Relaxed structures from a DFT study of these cases:
- a 2-atom Co cluster on monolayer MoSe2
- a single Co adatom on monolayer MoSe2
- a 3-atom Co cluster on monolayer MoSe2
- a 4-atom Co cluster on monolayer MoSe2
- a 5-atom Co cluster on monolayer MoSe2
- a 6-atom Co cluster on monolayer MoSe2

They can include metastable forms and reference structures, such as a clean host or a free molecule. Learned potentials proposed many of the starting structures, and made any amorphous part.

A slab (Co6Mo16Se32, net moment 12 μB), relaxed in r2SCAN+rVV10:
54
Lattice="13.2152 0 0 6.6076 11.4447 0 0 0 21.8" pbc="T T F"
Se 1.65 0.965 1.995
Se 4.963 0.957 1.999
Se 8.261 0.953 1.995
Se 11.558 0.958 1.999
Se 3.3 3.818 2.002
Se 6.606 3.814 1.995
Se 9.912 3.817 1.995
Se 13.217 3.82 2.002
Se 4.95 6.675 2.001
Se 8.259 6.669 1.999
Se 11.568 6.678 2.002
Se 14.867 6.676 2.002
Se 6.599 9.53 1.995
Se 9.922 9.533 1.995
Se 13.219 9.533 2.001
Se 16.518 9.532 2.001
Mo 8.261 8.591 3.635
Mo 6.613 11.439 3.635
Mo 9.904 11.443 3.635
Mo 4.955 2.874 3.654
Mo 8.259 2.861 3.657
Mo 11.562 2.877 3.654
Mo 14.866 2.871 3.665
Mo 6.594 5.713 3.654
Mo 9.923 5.716 3.655
Mo 13.217 5.725 3.661
Mo 16.515 5.723 3.661
Mo 11.572 8.579 3.664
Mo 14.868 8.579 3.661
Mo 18.163 8.578 3.664
Mo 13.229 11.438 3.654
Mo 16.508 11.437 3.654
Se 1.648 0.961 5.333
Se 4.956 0.951 5.294
Se 8.261 0.956 5.318
Se 11.565 0.955 5.293
Se 3.304 3.82 5.324
Se 6.608 3.813 5.318
Se 9.908 3.815 5.319
Se 13.213 3.823 5.323
Se 4.95 6.671 5.323
Se 8.257 6.677 5.293
Se 11.567 6.673 5.324
Se 14.867 6.676 5.322
Se 6.604 9.531 5.333
Se 9.919 9.537 5.333
Se 13.223 9.535 5.323
Se 16.515 9.535 5.324
Co 3.971 0.447 7.419
Co 12.493 0.353 7.416
Co 8.313 7.78 7.417
Co 9.456 9.82 7.649
Co 1.634 0.418 7.65
Co 7.08 9.789 7.65

A slab (Co6Mo16Se32, net moment 12 μB), relaxed in r2SCAN+rVV10:
54
Lattice="13.2152 0 0 6.6076 11.4447 0 0 0 21.8" pbc="T T F"
Se 1.66 0.949 1.982
Se 4.962 0.95 2.006
Se 8.256 0.956 1.997
Se 11.56 0.958 1.981
Se 3.306 3.792 1.985
Se 6.607 3.803 1.996
Se 9.907 3.818 1.993
Se 13.21 3.816 1.981
Se 4.944 6.683 2.016
Se 8.27 6.683 1.996
Se 11.559 6.678 1.997
Se 14.851 6.686 2.001
Se 6.628 9.546 1.985
Se 9.918 9.533 2.006
Se 13.224 9.532 2.015
Se 16.502 9.546 2.001
Mo 9.915 0.016 3.649
Mo 13.214 0.015 3.637
Mo 11.563 2.861 3.644
Mo 14.854 2.854 3.637
Mo 6.644 5.702 3.637
Mo 13.203 5.711 3.649
Mo 16.464 5.68 3.632
Mo 18.18 8.652 3.632
Mo 3.303 0 3.657
Mo 6.615 -0.001 3.665
Mo 4.96 2.861 3.666
Mo 8.263 2.859 3.656
Mo 9.915 5.72 3.656
Mo 8.262 8.579 3.666
Mo 11.568 8.577 3.665
Mo 14.874 8.58 3.684
Se 4.93 6.691 5.216
Se 4.958 0.941 5.319
Se 1.645 0.958 5.303
Se 8.267 0.959 5.318
Se 11.568 0.964 5.305
Se 3.284 3.746 5.349
Se 9.92 3.81 5.309
Se 13.209 3.806 5.305
Se 11.563 6.667 5.318
Se 9.924 9.541 5.319
Se 13.209 9.541 5.329
Se 6.657 9.588 5.348
Se 6.617 3.794 5.353
Se 8.282 6.679 5.352
Se 14.829 6.666 5.362
Se 16.509 9.576 5.362
Co 3.44 5.709 6.58
Co 5.035 8.471 6.58
Co 6.38 5.854 6.729
Co 16.892 7.414 8.172
Co 4.813 5.41 8.439
Co 5.979 7.432 8.442

A slab (Co6Mo16Se32, net moment 12 μB), relaxed in r2SCAN+rVV10:
54
Lattice="13.2152 0 0 6.6076 11.4447 0 0 0 21.8" pbc="T T F"
Se 1.652 0.93 1.991
Se 4.955 0.93 1.991
Se 8.26 0.953 1.99
Se 11.563 0.953 1.991
Se 3.304 3.815 2.007
Se 6.628 3.827 1.991
Se 9.911 3.819 1.994
Se 13.195 3.827 1.991
Se 4.976 6.688 1.991
Se 8.26 6.676 2.011
Se 11.563 6.676 2.012
Se 14.846 6.688 1.991
Se 6.611 9.535 1.994
Se 9.911 9.537 2.012
Se 13.211 9.535 1.994
Se 16.519 9.538 1.99
Mo 9.911 0 3.648
Mo 5.012 2.828 3.624
Mo 14.811 2.829 3.625
Mo 16.519 5.788 3.624
Mo 14.865 8.594 3.65
Mo 3.304 0.004 3.673
Mo 8.27 2.858 3.651
Mo 11.553 2.859 3.651
Mo 6.605 5.721 3.672
Mo 9.911 5.717 3.665
Mo 13.218 5.721 3.673
Mo 8.255 8.586 3.665
Mo 11.568 8.586 3.665
Mo 18.173 8.594 3.651
Mo 13.223 11.437 3.65
Mo 19.816 11.437 3.651
Se 3.304 3.816 5.183
Se 8.266 0.95 5.308
Se 11.556 0.95 5.309
Se 9.911 3.808 5.318
Se 8.268 6.681 5.324
Se 11.555 6.681 5.324
Se 6.601 9.54 5.318
Se 9.911 9.528 5.324
Se 13.222 9.541 5.318
Se 16.519 9.545 5.309
Se 1.635 0.921 5.354
Se 4.973 0.92 5.353
Se 6.643 3.816 5.353
Se 13.179 3.816 5.354
Se 4.975 6.707 5.354
Se 14.847 6.708 5.353
Co 4.791 2.948 6.619
Co 1.814 2.954 6.619
Co 3.299 5.538 6.619
Co 3.302 2.467 8.383
Co 4.47 4.489 8.376
Co 15.35 4.49 8.38

A slab (Co6Mo16Se32, net moment 10 μB), relaxed in PBEsol:
54
Lattice="13.0708 0 0 6.5354 11.3196 0 0 0 21.5617" pbc="T T F"
Se 1.607 0.958 1.936
Se 3.264 3.754 1.913
Se 4.928 6.588 1.914
Se 14.696 6.551 1.891
Se 6.55 9.446 1.914
Se 16.38 9.468 1.892
Se 4.914 0.936 1.972
Se 8.154 0.947 1.99
Se 11.409 0.961 1.972
Se 6.564 3.763 1.953
Se 9.791 3.781 2.007
Se 13.042 3.788 1.972
Se 8.193 6.583 1.954
Se 11.425 6.615 1.991
Se 9.816 9.426 1.972
Se 13.067 9.435 1.958
Mo 14.795 8.438 3.521
Mo 3.234 0.019 3.598
Mo 14.7 2.846 3.605
Mo 4.901 2.864 3.597
Mo 3.275 5.646 3.564
Mo 6.547 5.653 3.609
Mo 13.077 5.682 3.632
Mo 4.918 8.49 3.565
Mo 8.141 8.473 3.599
Mo 11.447 8.493 3.635
Mo 13.073 11.309 3.635
Mo 16.322 11.303 3.633
Mo 19.589 11.316 3.605
Mo 8.153 2.824 3.665
Mo 11.428 2.835 3.653
Mo 9.799 5.677 3.666
Se 4.897 6.605 5.234
Se 14.759 6.593 5.246
Se 13.282 9.311 5.231
Se 16.374 9.391 5.247
Se 11.429 0.927 5.292
Se 1.595 0.965 5.282
Se 4.805 1.021 5.306
Se 3.269 3.8 5.263
Se 6.513 3.789 5.297
Se 9.796 3.777 5.321
Se 13.082 3.788 5.292
Se 8.143 6.614 5.298
Se 6.512 9.419 5.264
Se 9.689 9.479 5.308
Se 8.153 0.923 5.377
Se 11.448 6.628 5.376
Co 11.52 8.803 6.446
Co 12.845 11.097 6.439
Co 4.369 0.649 7.541
Co 2.133 0.668 7.494
Co 9.803 10.063 7.541
Co 11.954 10.088 8.307

A slab (Co6Mo16Se32, net moment 10 μB), relaxed in rev-vdW-DF2:
54
Lattice="13.2148 0 0 6.6074 11.4444 0 0 0 21.7994" pbc="T T F"
Se 3.301 3.796 1.945
Se 14.86 6.625 1.922
Se 4.981 6.661 1.947
Se 6.622 9.549 1.946
Se 16.559 9.568 1.922
Se 4.967 0.946 2.005
Se 1.627 0.968 1.967
Se 8.244 0.958 2.02
Se 11.537 0.971 2.002
Se 6.634 3.805 1.984
Se 9.898 3.822 2.035
Se 13.185 3.829 2
Se 8.28 6.658 1.984
Se 11.552 6.688 2.02
Se 9.922 9.531 2.005
Se 13.214 9.537 1.989
Mo 3.269 0.019 3.642
Mo 4.955 2.895 3.639
Mo 14.86 2.88 3.643
Mo 3.311 5.708 3.606
Mo 6.619 5.715 3.65
Mo 14.958 8.531 3.561
Mo 4.971 8.584 3.607
Mo 8.23 8.567 3.64
Mo 19.804 11.441 3.645
Mo 8.243 2.857 3.703
Mo 11.554 2.866 3.69
Mo 9.907 5.738 3.703
Mo 13.221 5.744 3.67
Mo 11.573 8.584 3.675
Mo 13.221 11.434 3.675
Mo 16.503 11.428 3.671
Se 11.554 0.938 5.341
Se 1.612 0.979 5.327
Se 3.303 3.841 5.313
Se 6.586 3.831 5.347
Se 13.224 3.831 5.34
Se 4.951 6.678 5.285
Se 8.235 6.686 5.348
Se 14.919 6.665 5.295
Se 13.416 9.42 5.275
Se 6.584 9.524 5.314
Se 16.553 9.497 5.297
Se 8.246 0.935 5.425
Se 4.867 1.025 5.357
Se 9.905 3.819 5.369
Se 11.572 6.696 5.422
Se 9.803 9.581 5.361
Co 11.649 8.917 6.537
Co 12.981 11.213 6.527
Co 2.152 0.678 7.596
Co 4.407 0.668 7.631
Co 9.898 10.175 7.636
Co 12.071 10.213 8.409

A slab (Co6Mo16Se32, net moment 12 μB), relaxed in PBEsol:
54
Lattice="13.0708 0 0 6.5354 11.3196 0 0 0 21.5617" pbc="T T F"
Se 1.635 0.943 1.932
Se 8.168 0.943 1.932
Se 11.437 0.942 1.922
Se 9.801 3.774 1.922
Se 13.072 3.774 1.922
Se 11.437 6.604 1.932
Se 4.901 0.954 1.951
Se 3.273 3.776 1.956
Se 6.531 3.775 1.956
Se 4.901 6.603 2.03
Se 8.165 6.606 1.956
Se 14.71 6.606 1.956
Se 6.535 9.428 1.956
Se 9.794 9.428 1.951
Se 13.079 9.428 1.95
Se 16.339 9.428 1.956
Mo 3.262 0.003 3.606
Mo 6.541 0.003 3.605
Mo 9.812 0.014 3.595
Mo 13.062 0.014 3.595
Mo 4.902 2.839 3.629
Mo 8.185 2.83 3.595
Mo 11.437 2.83 3.588
Mo 14.689 2.83 3.595
Mo 6.592 5.627 3.638
Mo 9.811 5.646 3.595
Mo 13.063 5.646 3.595
Mo 16.282 5.627 3.638
Mo 8.162 8.485 3.629
Mo 11.437 8.484 3.605
Mo 14.712 8.485 3.628
Mo 17.973 8.556 3.638
Se 4.903 6.603 5.245
Se 1.624 0.949 5.262
Se 4.902 0.924 5.273
Se 8.179 0.948 5.262
Se 11.437 0.958 5.263
Se 3.241 3.695 5.337
Se 6.562 3.696 5.336
Se 9.816 3.766 5.263
Se 13.058 3.766 5.263
Se 8.249 6.618 5.336
Se 11.437 6.592 5.262
Se 14.623 6.619 5.337
Se 9.82 9.443 5.273
Se 13.054 9.443 5.273
Se 6.59 9.496 5.337
Se 16.284 9.496 5.336
Co 3.301 5.68 6.517
Co 6.501 5.68 6.527
Co 4.901 8.451 6.518
Co 4.897 5.309 8.1
Co 6.021 7.255 8.1
Co 16.842 7.255 8.092

A slab (Co6Mo16Se32, net moment 12 μB), relaxed in rev-vdW-DF2:
54
Lattice="13.2148 0 0 6.6074 11.4444 0 0 0 21.7994" pbc="T T F"
Se 1.653 0.953 1.964
Se 4.955 0.963 1.984
Se 8.257 0.953 1.964
Se 11.563 0.954 1.955
Se 3.308 3.814 1.985
Se 6.603 3.816 1.988
Se 9.91 3.815 1.955
Se 13.214 3.815 1.955
Se 8.257 6.679 1.988
Se 11.563 6.678 1.964
Se 14.869 6.679 1.984
Se 6.61 9.534 1.985
Se 9.903 9.533 1.984
Se 13.222 9.533 1.983
Se 16.517 9.533 1.985
Se 4.958 6.674 2.051
Mo 3.298 0.003 3.649
Mo 6.612 0.003 3.648
Mo 9.919 0.013 3.635
Mo 13.207 0.014 3.636
Mo 8.275 2.86 3.637
Mo 11.562 2.861 3.631
Mo 14.851 2.861 3.636
Mo 9.92 5.709 3.637
Mo 13.207 5.709 3.635
Mo 11.563 8.578 3.648
Mo 4.954 2.87 3.669
Mo 6.663 5.69 3.677
Mo 16.464 5.69 3.671
Mo 8.251 8.58 3.669
Mo 14.874 8.579 3.667
Mo 18.171 8.646 3.671
Se 4.955 0.936 5.326
Se 1.642 0.96 5.314
Se 8.269 0.958 5.314
Se 11.562 0.967 5.314
Se 9.923 3.808 5.315
Se 13.203 3.808 5.314
Se 4.952 6.678 5.294
Se 11.564 6.665 5.314
Se 9.926 9.546 5.326
Se 13.2 9.546 5.325
Se 3.277 3.746 5.381
Se 6.633 3.741 5.383
Se 8.336 6.691 5.383
Se 14.795 6.688 5.379
Se 6.654 9.595 5.381
Se 16.472 9.594 5.379
Co 3.347 5.748 6.631
Co 6.564 5.747 6.605
Co 4.954 8.532 6.629
Co 4.965 5.356 8.205
Co 6.103 7.328 8.205
Co 17.043 7.327 8.228
